Relaxed surfaces of ScFeGe (P-62m)

Miller indices refer to the conventional cell with roughly a = 6.5 Å, c = 3.9 Å. A slab's termination, or an adsorbate's site, needn't be the most stable one. Unless it was free, the lattice is the bulk crystal's, which may come from another functional.

A (21-30) slab (30 Fe, 30 Ge and 30 Sc atoms), relaxed in r2SCAN with the first 36 atoms held:
90
Lattice="8.0181 0 0 4.0091 17.2036 0 0 0 26.1805" pbc="T T F"
Ge 2.005 3.673 11.398
Ge 6.014 3.673 11.398
Sc 6.014 12.661 11.718
Sc 10.023 12.661 11.718
Fe 4.009 2.318 11.857
Fe 8.018 2.318 11.857
Sc 6.014 9.3 11.956
Sc 10.023 9.3 11.956
Ge 4.009 7.355 12.102
Ge 8.018 7.355 12.102
Fe 4.009 15.007 12.099
Fe 8.018 15.007 12.099
Fe 4.009 4.761 12.329
Fe 8.018 4.761 12.329
Sc 2.005 0.123 12.618
Sc 6.014 0.123 12.618
Ge 4.009 11.051 12.815
Ge 8.018 11.051 12.815
Ge 6.014 14.731 13.532
Ge 10.023 14.731 13.532
Sc 2.005 6.515 13.852
Sc 6.014 6.515 13.852
Fe 4.009 13.375 13.991
Fe 8.018 13.375 13.991
Sc 2.005 3.154 14.09
Sc 6.014 3.154 14.09
Ge 4.009 1.209 14.236
Ge 8.018 1.209 14.236
Fe 4.009 8.861 14.233
Fe 8.018 8.861 14.233
Fe 4.009 15.819 14.463
Fe 8.018 15.819 14.463
Sc 6.014 11.181 14.752
Sc 10.023 11.181 14.752
Ge 4.009 4.905 14.949
Ge 8.018 4.905 14.949
Sc 2.005 7.838 7.59
Sc 6.014 7.839 7.592
Sc 2.005 4.333 7.692
Sc 6.014 4.334 7.691
Ge 4.009 2.602 7.891
Ge 8.018 2.602 7.891
Fe 4.009 10.078 7.978
Fe 8.018 10.078 7.978
Ge 4.009 6.139 8.432
Ge 8.018 6.139 8.432
Sc 6.014 12.282 8.423
Sc 10.023 12.28 8.425
Ge 6.014 9.802 9.381
Ge 10.023 9.8 9.381
Sc 2.005 1.622 9.518
Sc 6.014 1.622 9.518
Fe 4.01 8.404 9.666
Fe 8.018 8.404 9.666
Ge 4.009 13.512 9.876
Ge 8.018 13.512 9.876
Fe 4.009 3.952 9.967
Fe 8.018 3.952 9.967
Sc 6.014 15.404 10.055
Sc 10.023 15.404 10.055
Fe 4.008 10.979 10.174
Fe 8.019 10.979 10.174
Sc 2.005 6.286 10.46
Sc 6.014 6.286 10.46
Ge 4.009 17.201 10.661
Ge 8.018 17.201 10.661
Fe 4.008 7.207 15.909
Fe 8.019 7.207 15.909
Ge 2.005 8.5 15.922
Ge 6.014 8.496 15.925
Sc 2.005 0.417 16.041
Sc 6.014 0.42 16.054
Fe 4.012 2.769 16.321
Fe 8.015 2.769 16.321
Ge 4.009 12.271 16.255
Ge 8.019 12.271 16.255
Sc 6.014 14.197 16.312
Sc 10.023 14.199 16.313
Fe 4.009 9.775 16.423
Fe 8.018 9.775 16.423
Sc 2.005 5.229 16.872
Sc 6.014 5.232 16.873
Ge 4.011 16.004 16.98
Ge 8.017 16.004 16.98
Ge 2.005 2.572 17.901
Ge 6.014 2.571 17.931
Fe 4.004 1.078 17.952
Fe 8.024 1.078 17.952
Fe 4.025 3.926 18.37
Fe 8.002 3.926 18.37
